Relaxed structures from a DFT study of CoCp2 adsorbed on Mo(110), with half a layer of O in threefold hollows (2×1)

They can include metastable forms and reference structures, such as a clean host or a free molecule. Learned potentials proposed many of the starting structures, and made any amorphous part.

A slab (C10CoH10Mo64O8, net moment 0.4 μB), relaxed in r2SCAN+rVV10 with the first 32 atoms held:
93
Lattice="10.8912 0 0 -3.6304 10.2683 0 0 0 29" pbc="T T F"
Mo 0.908 1.284 5
Mo 3.63 1.284 5
Mo 6.353 1.284 5
Mo 9.076 1.284 5
Mo 0 3.851 5
Mo 2.723 3.851 5
Mo 5.446 3.851 5
Mo 8.168 3.851 5
Mo -0.908 6.418 5
Mo 1.815 6.418 5
Mo 4.538 6.418 5
Mo 7.261 6.418 5
Mo -1.815 8.985 5
Mo 0.908 8.985 5
Mo 3.63 8.985 5
Mo 6.353 8.985 5
Mo 0 0 7.223
Mo 2.723 0 7.223
Mo 5.446 0 7.223
Mo 8.168 0 7.223
Mo -0.908 2.567 7.223
Mo 1.815 2.567 7.223
Mo 4.538 2.567 7.223
Mo 7.261 2.567 7.223
Mo -1.815 5.134 7.223
Mo 0.908 5.134 7.223
Mo 3.63 5.134 7.223
Mo 6.353 5.134 7.223
Mo -2.723 7.701 7.223
Mo 0 7.701 7.223
Mo 2.723 7.701 7.223
Mo 5.446 7.701 7.223
Mo 3.611 1.297 9.431
Mo 9.058 1.298 9.431
Mo 2.704 3.865 9.429
Mo 8.151 3.868 9.432
Mo 1.797 6.434 9.43
Mo 7.242 6.433 9.43
Mo 0.89 9.002 9.431
Mo 6.333 9.002 9.429
Mo 0.902 1.291 9.487
Mo 6.349 1.291 9.484
Mo -0.006 3.86 9.486
Mo 5.438 3.857 9.48
Mo -0.911 6.424 9.485
Mo 4.532 6.426 9.483
Mo -1.82 8.993 9.484
Mo 3.624 8.993 9.485
Mo 5.335 0.084 11.636
Mo 10.78 0.083 11.637
Mo 4.423 2.648 11.623
Mo 9.874 2.65 11.626
Mo 3.518 5.222 11.631
Mo 8.956 5.214 11.644
Mo 2.616 7.784 11.632
Mo 8.056 7.792 11.621
Mo 1.832 2.535 11.701
Mo 7.276 2.537 11.691
Mo 0.926 5.104 11.694
Mo 6.365 5.11 11.69
Mo 0.018 7.672 11.694
Mo 5.461 7.674 11.696
Mo -0.892 10.236 11.704
Mo 4.555 10.24 11.7
O 1.305 0.908 12.829
O 6.755 0.912 12.829
O 0.408 3.474 12.834
O 5.844 3.473 12.812
O 4.942 6.046 12.829
O -0.477 6.052 12.83
O -1.417 8.602 12.829
O 4.031 8.613 12.826
H -1.051 4.085 14.494
H 8.545 6.438 14.499
C 8.796 4.228 14.731
C 8.096 5.476 14.698
C 7.884 3.22 15.174
C 6.779 5.24 15.196
H 8.106 2.17 15.283
H 6.007 5.985 15.315
C 6.641 3.846 15.454
H 5.749 3.353 15.806
Co 8.12 4.655 16.61
H -0.128 4.407 17.448
H -1.232 6.86 17.393
C -1.117 4.663 17.794
C -1.699 5.963 17.77
C 7.854 5.847 18.242
C 8.808 3.751 18.319
H 7.133 6.647 18.3
H 8.941 2.687 18.436
C 7.621 4.481 18.594
H 6.693 4.072 18.962

A slab (C10CoH10Mo64O8, net moment 0.3 μB), relaxed in r2SCAN+rVV10 with the first 32 atoms held:
93
Lattice="10.8912 0 0 -3.6304 10.2683 0 0 0 29" pbc="T T F"
Mo 0.908 1.284 5
Mo 3.63 1.284 5
Mo 6.353 1.284 5
Mo 9.076 1.284 5
Mo 0 3.851 5
Mo 2.723 3.851 5
Mo 5.446 3.851 5
Mo 8.168 3.851 5
Mo -0.908 6.418 5
Mo 1.815 6.418 5
Mo 4.538 6.418 5
Mo 7.261 6.418 5
Mo -1.815 8.985 5
Mo 0.908 8.985 5
Mo 3.63 8.985 5
Mo 6.353 8.985 5
Mo 0 0 7.223
Mo 2.723 0 7.223
Mo 5.446 0 7.223
Mo 8.168 0 7.223
Mo -0.908 2.567 7.223
Mo 1.815 2.567 7.223
Mo 4.538 2.567 7.223
Mo 7.261 2.567 7.223
Mo -1.815 5.134 7.223
Mo 0.908 5.134 7.223
Mo 3.63 5.134 7.223
Mo 6.353 5.134 7.223
Mo -2.723 7.701 7.223
Mo 0 7.701 7.223
Mo 2.723 7.701 7.223
Mo 5.446 7.701 7.223
Mo 3.613 1.298 9.43
Mo 9.058 1.299 9.434
Mo 2.704 3.866 9.425
Mo 8.15 3.866 9.434
Mo 1.796 6.435 9.426
Mo 7.242 6.433 9.433
Mo 0.887 9.002 9.429
Mo 6.335 9 9.434
Mo 0.902 1.29 9.484
Mo 6.349 1.291 9.486
Mo -0.007 3.858 9.484
Mo 5.442 3.858 9.484
Mo -0.915 6.425 9.484
Mo 4.534 6.425 9.483
Mo -1.822 8.992 9.485
Mo 3.626 8.993 9.484
Mo 5.336 0.083 11.635
Mo 10.781 0.084 11.636
Mo 4.425 2.652 11.623
Mo 9.874 2.652 11.635
Mo 3.516 5.221 11.622
Mo 8.966 5.221 11.637
Mo 2.608 7.79 11.623
Mo 8.059 7.783 11.636
Mo 1.833 2.537 11.687
Mo 7.278 2.539 11.703
Mo 0.924 5.104 11.687
Mo 6.368 5.107 11.701
Mo 0.015 7.674 11.693
Mo 5.461 7.67 11.699
Mo -0.891 10.239 11.7
Mo 4.555 10.238 11.703
O 1.311 0.916 12.826
O 6.752 0.911 12.825
O 0.41 3.478 12.833
O 5.845 3.476 12.832
O -0.493 6.043 12.836
O 4.935 6.037 12.839
O -1.413 8.612 12.826
O 4.032 8.607 12.829
H 1.735 3.201 14.627
H 4.361 3.884 14.565
H 0.943 6.293 14.614
H 3.576 6.93 14.556
C 3.765 3.685 15.446
C 2.957 6.835 15.437
C 2.393 3.314 15.478
C 1.575 6.5 15.466
Co 2.694 5.092 16.464
C 2 3.226 16.845
C 4.227 3.794 16.796
C 1.185 6.393 16.833
C 3.41 6.969 16.786
H 5.222 4.086 17.094
H 4.422 7.194 17.086
H 1.004 3.005 17.197
H 0.205 6.108 17.184
C 3.14 3.5 17.662
C 2.313 6.707 17.652
H 3.156 3.531 18.741
H 2.34 6.693 18.73

A slab (C10CoH10Mo64O8, net moment 0.4 μB), relaxed in r2SCAN+rVV10 with the first 32 atoms held:
93
Lattice="10.8912 0 0 -3.6304 10.2683 0 0 0 29" pbc="T T F"
Mo 0.908 1.284 5
Mo 3.63 1.284 5
Mo 6.353 1.284 5
Mo 9.076 1.284 5
Mo 0 3.851 5
Mo 2.723 3.851 5
Mo 5.446 3.851 5
Mo 8.168 3.851 5
Mo -0.908 6.418 5
Mo 1.815 6.418 5
Mo 4.538 6.418 5
Mo 7.261 6.418 5
Mo -1.815 8.985 5
Mo 0.908 8.985 5
Mo 3.63 8.985 5
Mo 6.353 8.985 5
Mo 0 0 7.223
Mo 2.723 0 7.223
Mo 5.446 0 7.223
Mo 8.168 0 7.223
Mo -0.908 2.567 7.223
Mo 1.815 2.567 7.223
Mo 4.538 2.567 7.223
Mo 7.261 2.567 7.223
Mo -1.815 5.134 7.223
Mo 0.908 5.134 7.223
Mo 3.63 5.134 7.223
Mo 6.353 5.134 7.223
Mo -2.723 7.701 7.223
Mo 0 7.701 7.223
Mo 2.723 7.701 7.223
Mo 5.446 7.701 7.223
Mo 3.612 1.298 9.431
Mo 9.056 1.297 9.431
Mo 2.705 3.868 9.432
Mo 8.15 3.865 9.429
Mo 1.797 6.433 9.43
Mo 7.242 6.434 9.43
Mo 0.888 9.002 9.429
Mo 6.335 9.003 9.431
Mo 0.904 1.291 9.484
Mo 6.347 1.291 9.487
Mo -0.007 3.857 9.48
Mo 5.439 3.86 9.486
Mo -0.914 6.426 9.482
Mo 4.534 6.424 9.485
Mo -1.822 8.993 9.485
Mo 3.626 8.993 9.484
Mo 5.335 0.083 11.637
Mo 10.781 0.084 11.636
Mo 4.428 2.65 11.626
Mo 9.868 2.648 11.624
Mo 3.51 5.213 11.645
Mo 8.964 5.222 11.63
Mo 2.61 7.792 11.621
Mo 8.062 7.784 11.631
Mo 1.83 2.537 11.691
Mo 7.277 2.535 11.701
Mo 0.919 5.109 11.69
Mo 6.372 5.104 11.693
Mo 0.015 7.674 11.696
Mo 5.463 7.672 11.694
Mo -0.89 10.24 11.7
Mo 4.553 10.235 11.704
O 1.31 0.912 12.829
O 6.751 0.908 12.829
O 0.398 3.473 12.812
O 5.854 3.474 12.834
O -0.504 6.046 12.829
O 4.97 6.052 12.83
O -1.415 8.613 12.826
O 4.028 8.601 12.83
H 4.394 4.093 14.494
H 3.099 6.446 14.484
C 3.349 4.238 14.73
C 2.649 5.486 14.687
C 2.437 3.234 15.181
C 1.333 5.254 15.189
H 2.659 2.184 15.297
H 0.562 6 15.303
C 1.195 3.862 15.457
H 0.302 3.372 15.813
Co 2.675 4.68 16.606
H 4.268 6.858 17.353
H 5.306 4.377 17.462
C 3.776 5.981 17.745
C 4.323 4.666 17.798
C 2.434 5.91 18.214
C 3.332 3.791 18.338
H 1.734 6.73 18.253
H 3.437 2.726 18.477
C 2.163 4.557 18.59
H 1.223 4.181 18.961

A slab (C10CoH10Mo64O8, net moment 0.4 μB), relaxed in r2SCAN+rVV10 with the first 32 atoms held:
93
Lattice="10.8912 0 0 -3.6304 10.2683 0 0 0 29" pbc="T T F"
Mo 0.908 1.284 5
Mo 3.63 1.284 5
Mo 6.353 1.284 5
Mo 9.076 1.284 5
Mo 0 3.851 5
Mo 2.723 3.851 5
Mo 5.446 3.851 5
Mo 8.168 3.851 5
Mo -0.908 6.418 5
Mo 1.815 6.418 5
Mo 4.538 6.418 5
Mo 7.261 6.418 5
Mo -1.815 8.985 5
Mo 0.908 8.985 5
Mo 3.63 8.985 5
Mo 6.353 8.985 5
Mo 0 0 7.223
Mo 2.723 0 7.223
Mo 5.446 0 7.223
Mo 8.168 0 7.223
Mo -0.908 2.567 7.223
Mo 1.815 2.567 7.223
Mo 4.538 2.567 7.223
Mo 7.261 2.567 7.223
Mo -1.815 5.134 7.223
Mo 0.908 5.134 7.223
Mo 3.63 5.134 7.223
Mo 6.353 5.134 7.223
Mo -2.723 7.701 7.223
Mo 0 7.701 7.223
Mo 2.723 7.701 7.223
Mo 5.446 7.701 7.223
Mo 3.612 1.298 9.431
Mo 9.056 1.297 9.431
Mo 2.705 3.868 9.432
Mo 8.15 3.865 9.429
Mo 1.797 6.433 9.43
Mo 7.242 6.434 9.43
Mo 0.887 9.002 9.429
Mo 6.335 9.003 9.431
Mo 0.903 1.292 9.484
Mo 6.347 1.291 9.487
Mo -0.007 3.857 9.48
Mo 5.439 3.86 9.486
Mo -0.914 6.426 9.483
Mo 4.534 6.425 9.485
Mo -1.822 8.993 9.485
Mo 3.626 8.993 9.484
Mo 5.335 0.083 11.637
Mo 10.781 0.084 11.636
Mo 9.868 2.648 11.623
Mo 4.428 2.65 11.627
Mo 3.51 5.214 11.644
Mo 8.963 5.222 11.631
Mo 2.61 7.792 11.621
Mo 8.061 7.784 11.632
Mo 1.83 2.537 11.691
Mo 7.277 2.535 11.701
Mo 0.919 5.109 11.69
Mo 6.371 5.105 11.693
Mo 0.015 7.674 11.696
Mo 5.463 7.673 11.694
Mo -0.891 10.24 11.7
Mo 4.553 10.236 11.704
O 1.31 0.912 12.829
O 6.75 0.909 12.829
O 0.397 3.472 12.812
O 5.854 3.475 12.834
O -0.505 6.046 12.829
O 4.968 6.054 12.829
O -1.415 8.613 12.826
O 4.028 8.602 12.829
H 4.42 4.164 14.487
H 3.034 6.465 14.507
C 3.372 4.266 14.724
C 2.623 5.486 14.7
C 2.501 3.221 15.161
C 1.318 5.195 15.2
H 2.765 2.179 15.265
H 0.518 5.909 15.325
C 1.235 3.795 15.448
H 0.364 3.263 15.796
Co 2.684 4.654 16.607
H 5.343 5.084 17.321
H 3.609 7.129 17.541
C 4.345 5.028 17.727
C 3.43 6.11 17.846
H 4.122 2.85 18.197
C 3.695 3.841 18.191
C 2.204 5.587 18.354
H 1.297 6.148 18.517
C 2.376 4.189 18.588
H 1.621 3.508 18.949

The free adsorbate (C10CoH10, net moment 1 μB), relaxed in r2SCAN+rVV10:
21
C10CoH10
Co 0.001 0.002 -0.001
C -0.322 1.13 1.691
C 1.019 1.352 1.286
C 1.647 0.08 1.232
C 0.736 -0.908 1.746
C -0.479 -0.261 2.028
H -1.089 1.884 1.781
H 1.446 2.29 0.969
H 2.659 -0.112 0.907
H 0.939 -1.963 1.845
H -1.385 -0.724 2.385
C -0.004 0.76 -1.986
C 0.619 -0.513 -1.894
C -0.357 -1.475 -1.456
C -1.546 -0.779 -1.183
C -1.314 0.614 -1.465
H 0.466 1.683 -2.286
H 1.641 -0.737 -2.159
H -0.181 -2.53 -1.311
H -2.459 -1.199 -0.791
H -2.038 1.405 -1.339

A slab (C10CoH10Mo64O8), relaxed in rev-vdW-DF2 with the first 32 atoms held:
93
Lattice="10.9054 0 0 -3.6351 10.2817 0 0 0 29.0377" pbc="T T F"
Mo 0.909 1.286 5.007
Mo 3.635 1.286 5.007
Mo 6.361 1.286 5.007
Mo 9.088 1.286 5.007
Mo 0 3.856 5.007
Mo 2.727 3.856 5.007
Mo 5.453 3.856 5.007
Mo 8.179 3.856 5.007
Mo -0.909 6.426 5.007
Mo 1.817 6.426 5.007
Mo 4.544 6.426 5.007
Mo 7.27 6.426 5.007
Mo -1.817 8.997 5.007
Mo 0.909 8.997 5.007
Mo 3.635 8.997 5.007
Mo 6.361 8.997 5.007
Mo 0 0 7.232
Mo 2.727 0 7.232
Mo 5.453 0 7.232
Mo 8.179 0 7.232
Mo -0.909 2.57 7.232
Mo 1.817 2.57 7.232
Mo 4.544 2.57 7.232
Mo 7.27 2.57 7.232
Mo -1.817 5.141 7.232
Mo 0.909 5.141 7.232
Mo 3.635 5.141 7.232
Mo 6.361 5.141 7.232
Mo -2.727 7.711 7.232
Mo 0 7.711 7.232
Mo 2.727 7.711 7.232
Mo 5.453 7.711 7.232
Mo 3.614 1.299 9.441
Mo 9.069 1.301 9.442
Mo 2.707 3.871 9.441
Mo 8.16 3.874 9.441
Mo 1.798 6.444 9.441
Mo 7.25 6.443 9.44
Mo 0.89 9.015 9.442
Mo 6.341 9.014 9.441
Mo 0.902 1.293 9.5
Mo 6.356 1.293 9.495
Mo -0.006 3.865 9.497
Mo 5.444 3.862 9.491
Mo -0.913 6.433 9.496
Mo 4.537 6.434 9.495
Mo -1.823 9.005 9.496
Mo 3.628 9.004 9.497
Mo 4.426 2.66 11.639
Mo 9.884 2.662 11.642
Mo 3.52 5.236 11.647
Mo 2.616 7.801 11.648
Mo 8.064 7.807 11.64
Mo 5.34 0.091 11.65
Mo 10.792 0.089 11.652
Mo 1.827 2.546 11.71
Mo 7.278 2.547 11.701
Mo 0.918 5.118 11.704
Mo 6.365 5.121 11.698
Mo 8.965 5.228 11.655
Mo 0.009 7.688 11.705
Mo 5.461 7.689 11.707
Mo -0.901 10.256 11.713
Mo 4.553 10.259 11.71
O 5.858 3.48 12.838
O 1.311 0.913 12.853
O 6.769 0.915 12.853
O 0.417 3.483 12.858
O -0.478 6.062 12.855
O 4.955 6.056 12.855
O -1.415 8.618 12.854
O 4.041 8.627 12.851
H -1.009 4.058 14.507
H 8.541 6.396 14.581
C 8.842 4.174 14.75
C 8.115 5.413 14.771
C 7.952 3.136 15.177
H 8.198 2.079 15.258
C 6.796 5.135 15.254
H 6.001 5.865 15.387
C 6.69 3.729 15.479
H 5.803 3.202 15.819
Co 8.16 4.541 16.657
H -0.057 4.864 17.383
H -1.731 6.974 17.634
C -1.066 4.833 17.787
C -1.95 5.949 17.919
H 9.538 2.648 18.222
C 9.144 3.661 18.228
C 7.709 5.463 18.43
C 7.83 4.051 18.631
H 6.818 6.059 18.61
H 7.047 3.387 18.986

A slab (C10CoH10Mo64O8, net moment 0.4 μB), relaxed in vdW-DF2 with the first 32 atoms held:
93
Lattice="11.1831 0 0 -3.7277 10.5435 0 0 0 29.7772" pbc="T T F"
Mo 0.932 1.318 5.134
Mo 3.727 1.318 5.134
Mo 6.523 1.318 5.134
Mo 9.319 1.318 5.134
Mo 0 3.954 5.134
Mo 2.796 3.954 5.134
Mo 5.592 3.954 5.134
Mo 8.387 3.954 5.134
Mo -0.932 6.59 5.134
Mo 1.864 6.59 5.134
Mo 4.66 6.59 5.134
Mo 7.456 6.59 5.134
Mo -1.864 9.226 5.134
Mo 0.932 9.226 5.134
Mo 3.727 9.226 5.134
Mo 6.523 9.226 5.134
Mo 0 0 7.417
Mo 2.796 0 7.417
Mo 5.592 0 7.417
Mo 8.387 0 7.417
Mo -0.932 2.636 7.417
Mo 1.864 2.636 7.417
Mo 4.66 2.636 7.417
Mo 7.456 2.636 7.417
Mo -1.864 5.272 7.417
Mo 0.932 5.272 7.417
Mo 3.727 5.272 7.417
Mo 6.523 5.272 7.417
Mo -2.796 7.907 7.417
Mo 0 7.907 7.417
Mo 2.796 7.907 7.417
Mo 5.592 7.907 7.417
Mo 0.928 1.326 9.743
Mo 3.706 1.334 9.685
Mo 6.521 1.325 9.739
Mo 9.299 1.334 9.682
Mo -0.003 3.962 9.74
Mo 2.775 3.971 9.684
Mo 5.587 3.96 9.735
Mo 8.368 3.972 9.68
Mo -0.933 6.598 9.738
Mo 1.843 6.608 9.683
Mo 4.656 6.598 9.74
Mo 7.434 6.609 9.678
Mo -1.866 9.234 9.74
Mo 0.912 9.245 9.685
Mo 3.724 9.233 9.741
Mo 6.502 9.244 9.682
Mo 5.46 0.091 11.95
Mo 11.051 0.09 11.949
Mo 4.525 2.724 11.941
Mo 10.121 2.725 11.941
Mo 3.596 5.365 11.948
Mo 9.183 5.363 11.938
Mo 2.667 7.996 11.948
Mo 8.256 8.001 11.939
Mo 1.893 2.598 12.017
Mo 7.485 2.597 12.003
Mo 0.962 5.234 12.012
Mo 6.548 5.238 11.999
Mo 0.03 7.871 12.012
Mo 5.621 7.87 12.012
Mo -0.903 10.504 12.018
Mo 4.69 10.506 12.014
O 6.009 3.557 13.137
O 4.142 8.833 13.149
O 1.343 0.923 13.151
O 6.94 0.926 13.151
O 0.415 3.558 13.158
O -0.504 6.2 13.151
O 5.082 6.195 13.155
O -1.455 8.825 13.152
H -0.983 4.228 15.119
H 8.746 6.497 15.168
C 9.145 4.297 15.337
C 8.364 5.504 15.343
H 8.556 2.163 15.721
C 8.274 3.203 15.661
C 7.027 5.156 15.719
H 6.196 5.838 15.808
C 6.97 3.734 15.901
H 6.091 3.165 16.155
Co 8.343 4.585 17.27
H -0.224 5.057 18.304
H -2.041 7.042 18.513
C -1.251 4.945 18.612
C 8.969 5.999 18.727
H 9.745 2.734 18.957
C 9.287 3.71 18.961
C 7.722 5.412 19.117
C 7.922 3.999 19.273
H 6.793 5.939 19.261
H 7.168 3.28 19.548
